Relaxed point defects in GeSnO4 (Pbcn)

Each is one defect in a periodic cell, named by the atoms that it adds and removes. Nearby atoms may have rearranged, and its site needn't be the most stable one. Unless it was free, the lattice is the bulk crystal's, which may come from another functional.

Sn in place of one O atom (Ge16O63Sn17, charge +4), loosely relaxed in r2SCAN:
96
Lattice="0 0 -9.673 9.0761 0 -4.8365 0 -11.5428 0" pbc="T T T"
Ge 8.945 -10.899 -13.377
Sn 8.673 -7.576 -13.348
O 5.658 -9.385 -12.512
O 5.746 -3.613 -12.52
O 5.83 -6.335 -12.447
O 5.642 -0.589 -12.382
O 8.103 -10.892 -11.754
O 7.879 -5.207 -11.803
O 8.052 -2.143 -11.681
O 7.862 -7.907 -11.574
Ge 2.282 -6.557 -10.882
Ge 6.828 -6.484 -10.876
Sn 4.504 -3.804 -10.875
Ge 9.046 -0.812 -10.903
Sn 6.809 -9.584 -10.848
Ge 4.53 -0.806 -10.845
O 5.792 -7.892 -10.194
O 5.535 -2.154 -10.099
O 1.008 -2.142 -10.118
O 5.56 -10.958 -10.003
O 1.036 -10.929 -10.025
O 1.269 -8.018 -10.002
O 1.216 -5.261 -10.005
O 5.756 -5.191 -10.019
O 7.966 -0.581 -9.365
O 3.505 -9.401 -9.267
O 3.302 -6.429 -9.31
O 7.832 -6.339 -9.325
O 7.826 -3.611 -9.253
O 3.48 -0.562 -9.297
O 8.005 -9.397 -9.203
O 3.275 -3.667 -9.218
Ge 8.964 -10.813 -8.465
Sn 4.728 -7.674 -8.527
Sn 9.037 -7.73 -8.481
Ge 2.264 -5.035 -8.473
Ge 6.816 -4.939 -8.481
Sn 2.252 -1.999 -8.466
Sn 6.782 -1.982 -8.458
Ge 4.583 -10.817 -8.441
Sn 1.933 -8.876 -8.147
O 5.558 -9.39 -7.74
O 1.235 -6.583 -7.655
O 1.231 -3.692 -7.709
O 5.754 -3.617 -7.707
O 5.747 -6.273 -7.604
O 5.579 -0.565 -7.552
O 1.025 -0.542 -7.627
O 8.02 -10.95 -6.889
O 3.469 -10.899 -6.885
O 3.312 -7.987 -6.884
O 3.265 -5.266 -6.917
O 7.834 -5.173 -6.94
O 7.823 -7.882 -6.784
O 3.477 -2.115 -6.799
O 8.05 -2.15 -6.832
Sn 6.783 -9.543 -6.074
Ge 6.75 -6.481 -6.087
Sn 4.484 -3.794 -6.069
Ge 9.071 -0.811 -6.087
Ge 2.258 -6.579 -6.013
Sn 0.002 -3.809 -6.048
Sn 9.072 -3.815 -6.049
Ge 4.523 -0.776 -6.019
Sn 2.388 -9.779 -5.549
O 1.292 -8.029 -5.307
O 5.808 -7.881 -5.256
O 1.012 -2.143 -5.298
O 5.499 -2.134 -5.255
O 0.954 -11.024 -5.155
O 5.581 -10.934 -5.18
O 1.187 -5.278 -5.179
O 5.695 -5.171 -5.186
O 7.812 -6.16 -4.604
O 7.967 -0.602 -4.563
O 3.296 -6.408 -4.485
O 3.456 -0.472 -4.494
O 8.054 -9.398 -4.357
O 3.25 -3.658 -4.408
O 7.799 -3.6 -4.411
O 3.631 -9.378 -4.154
Ge 4.694 -10.796 -3.559
Sn 4.596 -7.687 -3.556
Ge 2.251 -5.025 -3.625
Ge 6.744 -4.915 -3.645
Sn 2.261 -1.985 -3.635
Sn 6.776 -1.995 -3.638
O 1.01 -9.426 -2.998
O 1.242 -3.66 -2.862
O 1.039 -0.553 -2.767
O 1.221 -6.407 -2.743
O 3.556 -11.003 -2.077
O 3.323 -5.242 -2.085
O 3.504 -2.136 -1.975
O 3.284 -7.942 -1.938
Sn 2.252 -9.653 -1.453

Sn in place of one O atom (Ge16O63Sn17, charge +6), loosely relaxed in r2SCAN:
96
Lattice="0 0 -9.673 9.0761 0 -4.8365 0 -11.5428 0" pbc="T T T"
O 8.25 -0.765 -14.008
Ge 8.964 -10.571 -13.38
Sn 9.064 -7.68 -13.288
Ge 6.876 -5.014 -13.282
O 5.867 -3.597 -12.559
O 5.566 -9.373 -12.526
O 5.771 -6.287 -12.426
O 5.609 -0.47 -12.382
O 8.128 -11.027 -11.786
O 8.214 -2.095 -11.763
O 7.877 -5.154 -11.727
O 7.826 -7.9 -11.642
Sn 4.527 -3.873 -11.06
Sn 6.773 -9.534 -10.858
Ge 6.796 -6.54 -10.883
Ge 4.476 -0.672 -10.924
Ge 8.973 -0.72 -10.677
Sn 9.072 -3.919 -10.643
O 1.179 -7.906 -10.119
O 5.771 -7.883 -10.111
O 5.721 -5.164 -10.056
O 1.007 -10.976 -9.961
O 5.544 -10.948 -10.008
O 1.181 -5.171 -9.993
O 5.441 -2.136 -10.006
O 3.279 -6.378 -9.351
O 3.232 -3.761 -9.378
O 3.402 -0.532 -9.368
O 7.823 -6.266 -9.344
O 7.915 -0.484 -9.274
O 3.453 -9.371 -9.232
O 8.037 -9.381 -9.231
O 7.736 -3.597 -9.171
Ge 4.445 -10.705 -8.49
Sn 4.515 -7.74 -8.478
Sn 9.043 -7.688 -8.483
Ge 2.286 -5.093 -8.459
Ge 6.662 -5.01 -8.487
Sn 0.408 -2.412 -8.517
Sn 3.977 -2.222 -8.483
Ge 9.062 -10.673 -8.42
Sn 6.92 -1.936 -8.351
O 1.007 -9.417 -7.715
O 5.514 -9.433 -7.715
O 5.591 -3.533 -7.728
O 5.401 -0.728 -7.657
O 1.23 -6.353 -7.571
O 5.684 -6.313 -7.587
O 1.32 -3.743 -7.49
O 7.706 -5.139 -6.955
O 3.416 -11.004 -6.924
O 7.982 -10.985 -6.876
O 3.327 -5.203 -6.911
O 3.29 -7.931 -6.822
O 7.778 -7.876 -6.845
O 8.063 -2.14 -6.736
O 3.408 -2.172 -6.608
Sn 6.737 -9.508 -6.088
Sn 2.262 -9.54 -6.031
Ge 2.302 -6.584 -6.043
Ge 6.769 -6.537 -6.05
Ge 4.473 -0.713 -5.972
Sn 4.491 -3.884 -5.89
O 1.243 -7.908 -5.27
O 5.749 -7.869 -5.284
O 0.952 -2.108 -5.268
O 5.542 -2.131 -5.346
O 1.034 -10.976 -5.181
O 5.62 -10.998 -5.162
O 1.265 -5.26 -5.145
O 5.837 -5.134 -5.142
O 3.351 -6.325 -4.508
O 7.87 -6.298 -4.523
O 3.526 -9.369 -4.409
O 7.938 -9.326 -4.408
O 7.943 -3.538 -4.391
O 3.5 -0.544 -4.437
O 3.311 -3.629 -4.29
Sn 6.558 -1.888 -3.679
Ge 4.516 -10.681 -3.621
Sn 4.542 -7.709 -3.601
Ge 2.282 -5.048 -3.626
Sn 2.282 -1.943 -3.622
O 1.212 -3.619 -3.01
O 0.992 -9.358 -2.845
O 1.022 -0.545 -2.811
O 1.15 -6.287 -2.727
O 3.443 -10.925 -2.098
O 3.26 -5.227 -2.086
O 3.25 -7.89 -1.989
O 3.578 -2.123 -2.013
Sn 0.023 -3.923 -1.443
Ge 0.05 -0.729 -1.283
Sn 2.242 -9.524 -1.21
Ge 2.215 -6.565 -1.204
O 1.12 -2.179 -0.635

Sn in place of one O atom (Ge16O63Sn17, charge +3, atomic moments summing to 0.9 μB), loosely relaxed in r2SCAN:
96
Lattice="0 0 -9.673 9.0761 0 -4.8365 0 -11.5428 0" pbc="T T T"
Ge 8.914 -10.896 -13.388
Sn 8.699 -7.623 -13.346
O 5.633 -9.393 -12.514
O 5.745 -3.624 -12.519
O 5.81 -6.339 -12.447
O 5.638 -0.589 -12.383
O 7.862 -5.201 -11.789
O 8.103 -10.881 -11.745
O 8.047 -2.137 -11.676
O 7.825 -7.904 -11.571
Ge 2.289 -6.558 -10.891
Ge 6.81 -6.488 -10.873
Sn 4.501 -3.801 -10.871
Ge 9.046 -0.808 -10.894
Sn 6.792 -9.575 -10.845
Ge 4.528 -0.805 -10.85
O 5.772 -7.891 -10.176
O 1.305 -8.007 -10.068
O 5.539 -2.155 -10.106
O 1.013 -2.142 -10.108
O 5.55 -10.954 -10.005
O 1.025 -10.927 -10.017
O 1.219 -5.249 -10.016
O 5.754 -5.185 -10.015
O 7.959 -0.588 -9.361
O 3.311 -6.393 -9.329
O 7.829 -6.339 -9.327
O 7.832 -3.618 -9.252
O 3.484 -0.573 -9.303
O 3.477 -9.415 -9.234
O 8.011 -9.405 -9.208
O 3.27 -3.654 -9.22
Ge 8.964 -10.818 -8.453
Sn 4.697 -7.662 -8.517
Sn 9.05 -7.727 -8.486
Ge 2.256 -5.025 -8.473
Ge 6.822 -4.949 -8.477
Sn 2.255 -1.99 -8.454
Sn 6.792 -1.993 -8.462
Ge 4.584 -10.831 -8.432
Sn 1.915 -8.884 -8.085
O 5.554 -9.39 -7.748
O 1.223 -3.667 -7.715
O 5.765 -3.623 -7.708
O 1.232 -6.476 -7.635
O 5.76 -6.276 -7.605
O 5.613 -0.587 -7.567
O 1.018 -0.529 -7.623
O 3.54 -10.975 -6.88
O 8.015 -10.966 -6.887
O 3.332 -7.883 -6.923
O 3.274 -5.216 -6.916
O 7.845 -5.176 -6.933
O 7.823 -7.889 -6.796
O 8.056 -2.161 -6.826
O 3.494 -2.131 -6.801
Sn 6.768 -9.553 -6.087
Ge 6.764 -6.491 -6.085
Sn -0.001 -3.807 -6.056
Sn 4.497 -3.798 -6.065
Ge 9.072 -0.819 -6.079
Ge 2.258 -6.538 -6.022
Ge 4.549 -0.792 -6.025
Sn 2.351 -9.797 -5.599
O 1.287 -7.963 -5.284
O 5.792 -7.883 -5.277
O 1.01 -2.15 -5.3
O 5.524 -2.151 -5.262
O 5.597 -10.958 -5.172
O 1.196 -5.236 -5.173
O 5.712 -5.175 -5.188
O 0.964 -11.078 -5.104
O 7.81 -6.197 -4.584
O 7.966 -0.631 -4.555
O 3.309 -6.378 -4.494
O 3.481 -0.516 -4.486
O 7.988 -9.433 -4.387
O 3.265 -3.646 -4.4
O 7.804 -3.613 -4.401
O 3.612 -9.397 -4.197
Ge 4.67 -10.804 -3.572
Sn 4.583 -7.698 -3.586
Ge 2.258 -5.011 -3.624
Ge 6.748 -4.934 -3.639
Sn 2.262 -1.982 -3.636
Sn 6.771 -2.008 -3.628
O 1.003 -9.43 -2.983
O 1.247 -3.649 -2.858
O 1.228 -6.39 -2.751
O 1.038 -0.567 -2.752
O 3.543 -11.001 -2.076
O 3.325 -5.229 -2.086
O 3.307 -7.935 -1.963
O 3.506 -2.137 -1.975
Sn 2.254 -9.632 -1.433
Sn 0.003 -3.816 -1.205

Sn in place of one O atom (Ge16O63Sn17, charge +5, atomic moments summing to 0.7 μB), loosely relaxed in r2SCAN:
96
Lattice="0 0 -9.673 9.0761 0 -4.8365 0 -11.5428 0" pbc="T T T"
Ge 8.951 -10.58 -13.378
Sn 9.063 -7.684 -13.287
Ge 6.906 -4.988 -13.288
O 5.85 -3.611 -12.566
O 5.559 -9.382 -12.536
O 5.773 -6.291 -12.442
O 5.604 -0.509 -12.413
O 8.097 -11.006 -11.784
O 7.864 -5.183 -11.721
O 8.165 -2.106 -11.74
O 7.817 -7.906 -11.645
Sn 4.52 -3.89 -11.073
Sn 6.773 -9.543 -10.87
Ge 6.781 -6.544 -10.889
Ge 4.493 -0.691 -10.94
Sn 9.063 -3.903 -10.718
Ge 8.998 -0.72 -10.723
O 1.186 -7.921 -10.116
O 5.759 -7.893 -10.119
O 1 -10.971 -9.971
O 5.549 -10.958 -10.015
O 1.19 -5.203 -10.005
O 5.717 -5.17 -10.049
O 5.465 -2.149 -10.021
O 3.229 -3.754 -9.383
O 3.423 -0.556 -9.373
O 3.273 -6.375 -9.339
O 7.808 -6.293 -9.341
O 7.939 -0.486 -9.3
O 3.456 -9.383 -9.231
O 8.034 -9.382 -9.236
O 7.751 -3.614 -9.197
Ge 4.452 -10.72 -8.492
Sn 4.512 -7.736 -8.478
Sn 9.04 -7.698 -8.489
Ge 2.252 -5.074 -8.464
Ge 6.69 -5.011 -8.485
Sn 4.034 -2.242 -8.484
Ge 9.061 -10.682 -8.435
Sn 0.708 -2.053 -8.352
Sn 6.95 -1.946 -8.389
O 1.001 -9.42 -7.716
O 5.513 -9.433 -7.72
O 5.61 -3.539 -7.725
O 5.418 -0.742 -7.656
O 1.227 -6.363 -7.569
O 5.691 -6.307 -7.585
O 1.223 -3.769 -7.575
O 3.427 -11.013 -6.926
O 7.974 -10.969 -6.894
O 3.306 -5.182 -6.911
O 7.739 -5.13 -6.948
O 3.291 -7.923 -6.819
O 7.779 -7.879 -6.845
O 8.024 -2.13 -6.736
O 3.413 -2.189 -6.623
Sn 6.733 -9.505 -6.088
Ge 6.784 -6.525 -6.054
Sn 9.072 -3.874 -6.143
Sn 2.267 -9.544 -6.04
Ge 2.292 -6.57 -6.039
Ge 4.476 -0.731 -5.962
Sn 4.482 -3.886 -5.867
O 1.244 -7.91 -5.276
O 5.752 -7.859 -5.288
O 0.951 -2.123 -5.257
O 5.527 -2.14 -5.31
O 1.035 -10.969 -5.191
O 5.605 -10.989 -5.176
O 1.236 -5.248 -5.146
O 5.853 -5.124 -5.147
O 3.338 -6.313 -4.508
O 7.88 -6.295 -4.525
O 3.524 -9.374 -4.411
O 7.942 -9.316 -4.414
O 8.186 -0.7 -4.378
O 3.477 -0.554 -4.44
O 3.278 -3.637 -4.281
O 7.985 -3.503 -4.324
Sn 6.643 -1.93 -3.677
Ge 4.517 -10.701 -3.628
Sn 4.534 -7.705 -3.606
Ge 2.233 -5.042 -3.609
Sn 2.259 -1.961 -3.597
O 0.993 -9.367 -2.854
O 1.192 -3.628 -2.931
O 1.004 -0.548 -2.806
O 1.16 -6.328 -2.737
O 3.448 -10.939 -2.098
O 3.261 -5.248 -2.095
O 3.257 -7.905 -1.98
O 3.569 -2.135 -2.001
Ge 0.011 -0.73 -1.279
Sn 2.24 -9.54 -1.213
Ge 2.216 -6.574 -1.202
O 1.063 -2.164 -0.616
